Relaxed structures from a DFT study of interstitial H in amorphous In-Ga oxide (In:Ga = 2:1)

They can include metastable forms and reference structures, such as a clean host or a free molecule. Learned potentials proposed many of the starting structures, and made any amorphous part.

A periodic cell (Ga24HIn48O108, charge -1), relaxed in r2SCAN:
181
Lattice="13.109 0 0 0 13.109 0 0 0 13.109" pbc="T T T"
In 7.699 6.316 0.019
O 6.285 0.903 0.107
In 10.448 1.178 0.107
O 5.656 6.767 0.128
O 8.303 8.307 0.116
O 1.584 9.786 0.214
In 3.671 10.233 0.206
In 0.261 11.352 0.444
O 0.98 5.024 0.539
O 8.901 12.707 0.495
In 4.253 0.853 0.667
O 8.739 2.186 0.793
O 4.25 3.016 0.758
O 7.081 4.254 0.795
O 1.015 2.02 1.033
O 11.409 7.44 1.006
Ga 10.447 9.066 1.023
O 3.37 12.124 0.987
O 10.847 4.634 1.151
In 7.032 9.726 1.211
In 0.532 7.209 1.383
In 12.817 3.769 1.571
In 2.774 4.611 1.557
O 11.871 10.225 1.619
O 4.838 9.468 1.725
In 8.988 3.959 1.808
O 9.104 10.17 1.823
In 7.456 0.494 1.864
Ga 5.668 3.692 1.863
O 2.618 6.827 1.929
In 10.356 11.905 1.947
In 4.758 7.334 1.956
O 6.405 11.71 2.018
O 8.808 6.066 2.11
O 11.209 0.701 2.176
O 0.84 12.233 2.272
O 4.607 5.091 2.443
Ga 10.774 6.349 2.442
O 6.721 7.946 2.577
In 0.148 1.092 2.671
O 12.683 5.787 2.667
Ga 2.641 12.429 2.657
O 3.646 0.893 2.829
O 6.283 2.258 2.934
O 0.749 8.566 2.968
O 1.641 3.669 3.069
O 10.229 8.259 3.219
O 12.08 2.897 3.366
O 8.793 0.136 3.463
Ga 7.629 6.652 3.465
O 9.193 3.24 3.68
In 12.524 9.95 3.65
In 5.442 10.828 3.653
O 6.644 5.077 3.796
Ga 9.329 9.856 3.765
O 3.328 11.187 3.82
In 2.158 7.387 3.924
In 10.353 1.595 3.989
O 10.757 11.092 3.957
O 4.231 7.164 4.209
O 7.61 10.489 4.236
O 10.64 5.766 4.252
Ga 4.833 5.376 4.44
O 1.109 0.991 4.476
In 4.883 1.264 4.489
In 12.501 4.712 4.494
Ga 2.132 2.734 4.617
In 7.445 3.333 4.637
O 3.701 4.013 4.922
O 0.561 11.292 4.939
O 5.803 12.559 5.016
O 7.852 7.179 5.215
O 1.027 6.27 5.267
In 10.307 7.497 5.29
Ga 2.29 10.721 5.272
In 7.965 12.473 5.298
O 12.091 8.809 5.528
O 2.37 8.875 5.49
O 11.594 0.953 5.554
O 5.242 9.718 5.569
O 9.433 9.356 5.663
Ga 0.089 12.954 5.735
O 3.29 1.708 5.842
O 5.999 2.484 5.807
O 0.887 3.608 5.782
In 7.359 9.263 6.006
O 8.8 1.406 6.053
O 11.382 3.955 6.182
O 5.285 5.903 6.245
O 7.966 4.493 6.393
In 4.404 7.928 6.377
In 11.06 10.441 6.549
O 9.601 11.947 6.533
In 0.696 8.101 6.591
Ga 1.195 5.125 6.849
Ga 7.062 6.147 6.764
O 2.947 11.556 6.767
Ga 10.295 0.478 6.965
In 12.577 2.518 7.021
In 4.121 3.488 6.954
In 5.119 11.481 7.028
O 7.19 11.175 7.063
O 0.81 0.849 7.228
O 9.708 6.864 7.17
O 12.181 12.077 7.179
In 9.887 4.737 7.267
O 6.534 7.959 7.437
In 7.363 2.58 7.509
O 2.843 5.083 7.618
O 0.062 6.42 7.598
In 2.851 0.519 7.663
O 0.647 9.773 7.782
O 4.866 0.229 7.998
O 3.025 7.856 7.981
O 11.261 1.429 8.291
O 5.676 3.666 8.282
H 8.159 0.641 8.37
O 10.638 9.436 8.387
O 0.349 3.91 8.452
O 3.028 2.416 8.648
O 4.55 10.209 8.643
O 9.01 0.224 8.654
O 8.941 3.44 8.726
In 2.503 10.207 8.691
O 7.19 5.884 8.762
Ga 10.274 7.607 8.781
In 8.255 11.385 8.861
Ga 3.025 6.31 8.99
In 12.971 12.98 8.971
O 10.639 5.526 9.11
Ga 7.024 7.764 9.277
O 2.067 12.338 9.35
Ga 1.496 2.891 9.482
In 12.701 5.678 9.468
In 12.518 9.598 9.463
In 5.992 1.125 9.559
O 7.485 9.628 9.59
Ga 5.944 4.704 9.765
In 9.763 1.891 9.904
O 8.857 7.535 10.027
O 11.842 7.674 9.955
O 0.435 1.518 10.097
O 4.436 5.768 10.096
O 12.11 11.489 10.139
O 6.515 12.2 10.092
In 8.913 5.212 10.24
O 1.587 6.151 10.157
O 1.331 9.514 10.335
In 5.534 10.242 10.495
O 5.803 8.027 10.656
O 5.559 2.924 10.849
O 7.859 1.309 10.93
O 9.187 11.357 10.887
Ga 2.633 12.577 11.149
O 10.801 0.703 11.194
O 1.699 3.511 11.26
O 7.112 4.962 11.286
O 9.575 3.425 11.418
In 8.639 9.311 11.414
O 3.836 11.178 11.441
Ga 10.861 11.965 11.367
O 12.322 5.23 11.521
Ga 4.617 6.874 11.708
O 3.367 1.107 11.807
In 3.755 3.303 11.76
Ga 1.721 8.647 11.844
Ga 1.427 5.413 11.887
In 11.42 7.234 11.981
In 7.518 12.523 11.973
O 3.501 8.313 12.12
O 1.059 12.668 12.12
In 0.575 1.642 12.166
In 7.358 2.853 12.23
O 9.694 5.932 12.167
O 10.662 9.244 12.225
O 6.814 10.498 12.322
Ga 10.916 4.3 12.363
O 0.577 7.322 12.394
O 3.318 5.332 12.456
O 11.903 2.703 12.868
O 11.486 12.208 13.093

A periodic cell (Ga24HIn48O108, charge -1), relaxed in HSE06:
181
Lattice="13.109 0 0 0 13.109 0 0 0 13.109" pbc="T T T"
In 7.662 6.294 0.012
O 6.311 0.875 0.141
In 10.436 1.183 0.108
O 5.611 6.705 0.129
O 8.159 8.284 0.073
O 1.588 9.814 0.185
In 3.664 10.217 0.19
In 0.29 11.379 0.432
O 0.965 5.007 0.54
O 8.924 12.719 0.517
In 4.287 0.818 0.664
O 8.745 2.196 0.783
O 4.265 2.965 0.764
O 7.07 4.233 0.795
O 0.958 2.015 0.995
O 11.426 7.398 1.032
O 3.405 12.103 0.979
Ga 10.496 9.039 1.119
O 10.817 4.612 1.158
In 7.01 9.714 1.204
In 0.53 7.148 1.394
In 2.78 4.588 1.543
In 12.802 3.751 1.554
O 11.911 10.232 1.619
O 4.841 9.436 1.671
In 8.956 3.948 1.821
O 9.1 10.167 1.797
In 7.468 0.477 1.884
Ga 5.66 3.66 1.869
O 2.608 6.792 1.941
In 10.394 11.88 1.895
In 4.743 7.317 1.951
O 6.419 11.686 2.047
O 8.794 6.049 2.119
O 11.229 0.68 2.159
O 0.886 12.258 2.244
Ga 10.771 6.282 2.416
O 4.605 5.054 2.456
O 6.693 7.921 2.581
Ga 2.683 12.399 2.646
In 0.176 1.093 2.658
O 12.686 5.717 2.667
O 3.698 0.844 2.834
O 6.296 2.252 2.95
O 1.686 3.599 3.039
O 0.72 8.52 2.97
O 10.223 8.303 3.18
O 12.081 2.888 3.35
O 8.774 0.176 3.49
Ga 7.612 6.644 3.472
In 12.534 9.949 3.649
O 9.191 3.22 3.682
Ga 9.323 9.895 3.749
In 5.464 10.849 3.686
O 6.645 5.067 3.828
O 3.35 11.152 3.814
In 10.372 1.581 3.943
In 2.145 7.371 3.925
O 10.764 11.105 3.902
O 10.651 5.8 4.238
O 4.205 7.158 4.189
O 7.612 10.509 4.259
Ga 4.831 5.379 4.448
O 1.078 1.004 4.479
In 4.898 1.273 4.499
In 12.468 4.694 4.497
Ga 2.125 2.743 4.628
In 7.466 3.331 4.674
O 0.584 11.3 4.897
O 3.672 4.058 4.971
O 5.811 12.573 5.034
O 7.884 7.196 5.207
O 0.999 6.282 5.27
In 10.282 7.522 5.26
Ga 2.298 10.711 5.269
In 7.961 12.503 5.313
O 11.57 0.972 5.549
O 12.073 8.837 5.51
O 2.359 8.862 5.488
O 9.439 9.383 5.646
O 5.262 9.72 5.59
Ga 0.076 12.958 5.719
O 3.29 1.712 5.822
O 5.988 2.511 5.808
O 0.868 3.625 5.776
In 7.38 9.287 6.021
O 8.735 1.436 6.084
O 11.379 3.974 6.199
O 5.305 5.986 6.222
O 7.967 4.519 6.413
In 4.401 7.94 6.362
O 9.633 11.999 6.473
In 0.655 8.11 6.557
In 11.041 10.464 6.551
Ga 1.187 5.141 6.847
Ga 7.068 6.172 6.775
O 2.964 11.547 6.753
Ga 10.239 0.546 6.942
In 12.567 2.523 7.021
In 4.083 3.486 6.97
O 7.207 11.196 7.087
In 5.127 11.484 7.05
O 0.802 0.859 7.214
O 9.773 6.869 7.151
O 12.242 12.039 7.15
In 9.885 4.751 7.279
O 6.605 7.982 7.449
In 2.841 0.506 7.646
In 7.307 2.624 7.557
O 2.824 5.093 7.633
O 0.104 6.449 7.631
O 0.692 9.74 7.786
O 4.831 0.204 8.021
O 3.096 7.865 8.006
O 5.638 3.788 8.245
O 11.241 1.432 8.27
H 8.166 0.661 8.368
O 10.701 9.415 8.356
O 0.327 3.914 8.454
O 9 0.223 8.647
O 2.992 2.406 8.613
O 8.951 3.456 8.725
In 2.524 10.185 8.701
O 4.561 10.236 8.667
O 7.199 5.907 8.788
Ga 10.296 7.61 8.777
In 8.187 11.431 8.925
In 12.98 12.961 8.934
Ga 3.021 6.319 8.999
O 10.64 5.549 9.116
Ga 7.049 7.789 9.29
O 2.065 12.328 9.34
In 12.546 9.592 9.443
In 6.024 1.126 9.529
Ga 1.472 2.878 9.466
In 12.702 5.693 9.481
O 7.495 9.652 9.63
Ga 5.93 4.729 9.778
In 9.746 1.899 9.902
O 8.876 7.564 10.018
O 11.845 7.69 9.982
O 0.412 1.498 10.07
O 4.431 5.802 10.126
O 12.109 11.485 10.113
O 6.509 12.224 10.124
In 8.914 5.234 10.239
O 1.589 6.124 10.177
O 1.338 9.493 10.331
In 5.542 10.259 10.514
O 5.815 8.057 10.66
O 5.562 2.943 10.835
O 9.199 11.357 10.906
O 7.881 1.3 10.972
Ga 2.647 12.578 11.135
O 10.79 0.721 11.195
O 1.696 3.459 11.248
O 7.122 4.968 11.289
Ga 10.873 11.989 11.341
O 9.561 3.442 11.398
In 8.641 9.316 11.449
O 3.827 11.158 11.434
O 12.304 5.231 11.521
Ga 4.641 6.913 11.692
O 3.443 1.07 11.793
In 3.758 3.249 11.774
Ga 1.44 5.362 11.89
Ga 1.7 8.634 11.851
In 11.414 7.233 11.999
In 7.527 12.536 12.004
In 0.519 1.642 12.134
O 3.477 8.29 12.12
O 1.081 12.699 12.114
In 7.371 2.866 12.217
O 9.684 5.937 12.173
O 10.612 9.188 12.311
O 6.813 10.541 12.333
Ga 10.891 4.309 12.358
O 0.563 7.321 12.419
O 3.293 5.234 12.481
O 11.87 2.708 12.852
O 11.511 12.199 13.064

A periodic cell (Ga24HIn48O108, charge -1), relaxed in r2SCAN:
181
Lattice="13.109 0 0 0 13.109 0 0 0 13.109" pbc="T T T"
In 10.276 1.105 0.003
O 6.332 0.96 0.064
O 5.776 6.833 0.066
O 8.5 8.422 0.119
In 7.809 6.443 0.225
O 1.625 9.811 0.217
In 3.723 10.25 0.205
In 4.275 0.934 0.541
O 1.058 5.008 0.516
In 0.229 11.323 0.458
O 8.887 12.609 0.668
O 4.282 3.056 0.768
O 7.16 4.277 0.775
O 0.922 2.017 0.855
Ga 10.414 9.106 0.914
O 3.465 12.182 0.892
O 8.743 2.161 0.997
O 11.399 7.487 0.996
O 10.827 4.699 1.163
In 7.103 9.755 1.223
In 0.571 7.184 1.359
In 12.797 3.779 1.48
In 2.818 4.565 1.578
O 11.846 10.246 1.632
O 4.909 9.467 1.718
In 7.473 0.531 1.93
Ga 5.751 3.703 1.866
In 9.014 3.967 1.911
O 2.657 6.807 1.931
In 4.783 7.314 1.898
O 9.138 10.139 1.907
O 6.424 11.737 1.998
In 10.38 11.907 2.032
O 11.253 0.677 2.172
O 8.864 6.094 2.184
O 0.921 12.287 2.183
O 4.675 5.112 2.424
Ga 10.831 6.407 2.479
O 6.787 7.838 2.454
In 0.199 1.118 2.575
O 12.721 5.777 2.64
Ga 2.71 12.454 2.562
O 3.672 0.924 2.775
O 0.752 8.538 2.943
O 6.316 2.268 2.999
O 1.689 3.56 3.032
O 12.103 2.929 3.31
O 10.369 8.279 3.328
O 8.822 0.142 3.545
Ga 7.624 6.609 3.503
In 5.446 10.854 3.617
In 12.456 9.831 3.671
O 3.331 11.181 3.73
O 9.223 3.254 3.788
O 6.702 5.003 3.844
Ga 9.36 9.838 3.811
In 10.423 1.61 3.92
In 2.184 7.383 3.906
O 10.764 11.091 4.05
O 4.268 7.139 4.203
O 7.63 10.5 4.235
O 10.701 5.78 4.275
Ga 4.888 5.355 4.443
O 1.01 0.995 4.456
In 4.901 1.317 4.457
In 12.518 4.695 4.486
Ga 2.112 2.668 4.605
In 7.503 3.255 4.834
O 0.531 11.285 4.828
O 3.825 3.93 4.902
O 5.789 12.585 4.966
O 7.86 7.247 5.194
Ga 2.25 10.728 5.166
O 1.085 6.245 5.268
In 7.96 12.477 5.327
In 10.352 7.498 5.354
O 2.378 8.888 5.43
O 5.249 9.725 5.511
O 11.473 0.95 5.608
O 12.111 8.786 5.583
O 9.44 9.38 5.718
Ga 0.005 12.933 5.68
O 3.277 1.662 5.779
O 0.902 3.59 5.761
O 6.016 2.381 6.007
In 7.367 9.332 6.021
O 8.633 1.479 6.056
O 11.413 3.97 6.229
O 5.331 5.912 6.259
In 4.425 7.928 6.313
O 7.976 4.562 6.417
In 0.738 8.059 6.584
In 11.046 10.473 6.59
Ga 7.129 6.213 6.708
O 2.945 11.562 6.66
O 9.557 12.005 6.793
Ga 1.228 5.079 6.854
In 5.08 11.474 6.928
Ga 10.08 0.644 7.036
In 12.584 2.507 7.04
In 4.203 3.431 6.958
O 7.14 11.26 7.025
O 12.306 11.988 7.135
O 0.781 0.85 7.172
O 9.683 6.839 7.184
In 9.86 4.693 7.288
O 6.535 8.025 7.406
In 2.807 0.472 7.533
O 2.889 5.032 7.622
O 0.107 6.37 7.614
In 7.369 2.291 7.774
O 0.709 9.717 7.774
O 3.01 7.865 7.889
O 4.878 0.225 7.953
O 11.246 1.398 8.306
O 5.727 3.621 8.388
O 10.759 9.35 8.36
O 0.43 3.856 8.473
O 8.624 0.645 8.572
O 3.127 2.314 8.592
In 2.542 10.151 8.649
O 4.585 10.249 8.603
O 8.917 3.391 8.728
O 7.275 6.02 8.71
Ga 10.325 7.567 8.778
In 8.177 11.721 8.824
Ga 2.971 6.347 8.932
In 12.971 12.973 8.914
O 10.612 5.498 9.133
Ga 7.128 7.923 9.21
O 2.092 12.264 9.266
Ga 1.66 2.897 9.52
Ga 5.957 5.004 9.546
In 12.703 5.601 9.485
In 12.587 9.528 9.453
O 7.572 9.791 9.498
H 6.043 2.768 9.845
In 9.812 1.835 9.942
In 5.043 0.601 9.965
O 0.634 1.463 10.036
O 4.455 5.975 9.989
O 8.892 7.611 10.015
O 11.886 7.609 9.958
O 1.579 6.184 10.136
O 12.194 11.439 10.08
O 6.571 2.012 10.16
O 6.474 12.213 10.229
In 8.854 5.212 10.254
O 1.395 9.495 10.335
In 5.581 10.218 10.473
O 5.92 8.088 10.624
O 9.266 11.478 10.808
O 11.253 0.756 11.087
O 6.972 4.689 11.09
Ga 2.525 12.398 11.103
O 1.845 3.586 11.237
In 8.737 9.402 11.321
Ga 10.977 12.002 11.291
O 9.535 3.477 11.383
O 3.824 11.066 11.369
O 3.649 0.782 11.494
O 8.634 1.093 11.577
In 4.05 3.627 11.649
O 12.251 5.226 11.551
Ga 4.683 6.958 11.683
Ga 1.548 5.427 11.869
Ga 1.773 8.654 11.862
In 11.437 7.226 11.977
In 0.223 1.525 12.053
O 3.571 8.372 12.137
O 10.76 9.294 12.136
In 7.577 12.472 12.069
O 1.032 12.632 12.115
In 7.463 2.757 12.197
O 9.603 5.972 12.176
O 6.901 10.461 12.315
Ga 10.833 4.329 12.39
O 3.398 5.548 12.444
O 0.62 7.32 12.386
O 11.723 2.699 12.904
O 11.451 12.207 13.064

A periodic cell (Ga24HIn48O108, charge -1), relaxed in HSE06:
181
Lattice="13.109 0 0 0 13.109 0 0 0 13.109" pbc="T T T"
O 6.339 0.947 0.077
O 5.783 6.824 0.066
O 8.473 8.423 0.133
O 1.632 9.823 0.208
In 3.72 10.236 0.202
In 7.807 6.45 0.251
In 4.292 0.918 0.536
O 1.084 4.97 0.499
In 0.247 11.325 0.467
O 8.904 12.629 0.667
O 0.861 2.001 0.842
O 4.264 3.031 0.793
O 7.147 4.266 0.78
Ga 10.409 9.087 0.943
O 3.489 12.171 0.884
O 8.73 2.165 0.993
O 11.387 7.467 1.003
O 10.797 4.682 1.159
In 7.093 9.755 1.225
In 12.779 3.768 1.448
In 0.572 7.144 1.364
In 2.817 4.542 1.602
O 11.86 10.239 1.625
O 4.914 9.449 1.691
In 7.482 0.528 1.938
Ga 5.737 3.685 1.866
In 8.989 3.956 1.918
O 2.65 6.783 1.947
In 4.777 7.3 1.891
O 9.136 10.156 1.893
O 6.439 11.725 2.02
In 10.411 11.896 1.993
O 11.253 0.666 2.186
O 8.849 6.076 2.195
O 0.948 12.306 2.169
O 4.673 5.099 2.432
Ga 10.824 6.375 2.461
O 6.77 7.822 2.456
In 0.197 1.119 2.579
O 12.722 5.726 2.61
Ga 2.737 12.439 2.552
O 3.714 0.889 2.778
O 0.721 8.501 2.944
O 6.314 2.271 3.005
O 1.714 3.509 3.031
O 12.097 2.931 3.289
O 10.334 8.291 3.309
Ga 7.615 6.612 3.513
O 8.793 0.177 3.567
In 5.459 10.874 3.64
In 12.46 9.836 3.666
O 3.344 11.163 3.725
O 9.207 3.236 3.787
Ga 9.359 9.864 3.801
In 10.42 1.603 3.911
O 6.695 5.014 3.871
In 2.172 7.382 3.91
O 10.772 11.1 4.007
O 4.244 7.141 4.199
O 10.731 5.807 4.263
O 7.632 10.513 4.252
O 0.985 1.002 4.46
In 4.916 1.316 4.461
In 12.504 4.677 4.476
Ga 4.885 5.367 4.457
Ga 2.099 2.659 4.622
O 0.538 11.291 4.814
In 7.505 3.276 4.856
O 3.818 3.961 4.942
O 5.794 12.589 4.981
O 7.884 7.266 5.19
Ga 2.253 10.728 5.163
O 1.061 6.253 5.265
In 10.337 7.517 5.328
In 7.958 12.494 5.338
O 2.358 8.886 5.426
O 5.262 9.728 5.527
O 11.461 0.966 5.608
O 12.099 8.805 5.567
O 9.447 9.4 5.709
Ga 13.099 12.94 5.675
O 3.282 1.66 5.763
O 0.891 3.6 5.764
O 6.021 2.385 6.005
In 7.384 9.356 6.031
O 8.613 1.488 6.095
O 11.421 3.984 6.24
O 5.351 5.978 6.249
In 4.426 7.939 6.303
O 8 4.601 6.411
In 0.707 8.067 6.564
In 11.035 10.481 6.596
O 2.956 11.564 6.646
Ga 7.144 6.242 6.709
O 9.562 12.018 6.748
Ga 1.227 5.091 6.849
In 5.08 11.468 6.946
Ga 10.075 0.648 7.041
In 4.184 3.424 6.966
O 7.141 11.276 7.046
In 12.577 2.518 7.054
O 12.312 11.982 7.124
O 0.773 0.854 7.17
O 9.745 6.848 7.172
In 9.871 4.71 7.293
O 6.59 8.05 7.415
In 2.797 0.464 7.518
O 2.881 5.038 7.625
O 0.148 6.39 7.64
In 7.371 2.293 7.787
O 0.728 9.693 7.785
O 3.057 7.874 7.898
O 4.844 0.203 7.966
O 11.252 1.393 8.307
O 5.723 3.662 8.347
O 10.79 9.351 8.35
O 0.415 3.861 8.489
O 8.654 0.62 8.584
O 3.093 2.308 8.559
O 4.577 10.27 8.624
O 8.935 3.384 8.706
O 7.287 6.036 8.72
In 2.546 10.132 8.663
Ga 10.336 7.577 8.78
Ga 2.976 6.353 8.931
In 8.149 11.733 8.857
In 12.98 12.969 8.901
O 10.611 5.513 9.139
Ga 7.142 7.939 9.221
O 2.08 12.251 9.263
Ga 1.649 2.89 9.522
Ga 5.961 5.013 9.532
In 12.711 5.619 9.5
In 12.597 9.535 9.45
O 7.575 9.81 9.528
H 6.028 2.755 9.779
In 9.803 1.837 9.938
In 5.044 0.595 9.961
O 6.577 1.991 10.018
O 4.467 5.988 9.985
O 8.903 7.638 10.011
O 11.888 7.625 9.971
O 0.614 1.462 10.051
O 12.183 11.448 10.068
O 1.59 6.193 10.152
In 8.857 5.218 10.252
O 1.391 9.485 10.342
O 6.468 12.218 10.251
In 5.584 10.222 10.484
O 5.924 8.104 10.627
O 9.266 11.477 10.834
O 11.216 0.758 11.107
O 6.987 4.657 11.056
Ga 2.528 12.376 11.097
O 1.909 3.598 11.208
In 8.732 9.405 11.346
Ga 10.978 12.002 11.294
O 9.527 3.48 11.367
O 3.818 11.035 11.371
O 3.669 0.737 11.487
O 8.597 1.116 11.569
O 12.209 5.241 11.55
In 4.102 3.612 11.66
Ga 4.69 6.96 11.683
Ga 1.617 5.407 11.867
Ga 1.765 8.644 11.871
In 11.427 7.224 11.983
In 0.173 1.474 12.056
O 3.559 8.353 12.145
In 7.583 12.477 12.079
O 1.038 12.618 12.111
In 7.442 2.77 12.185
O 9.571 5.976 12.178
O 10.735 9.269 12.164
O 6.912 10.477 12.328
Ga 10.808 4.332 12.383
O 3.439 5.532 12.445
O 0.617 7.316 12.411
O 11.697 2.698 12.888
In 10.248 1.123 13.106
O 11.479 12.213 13.059
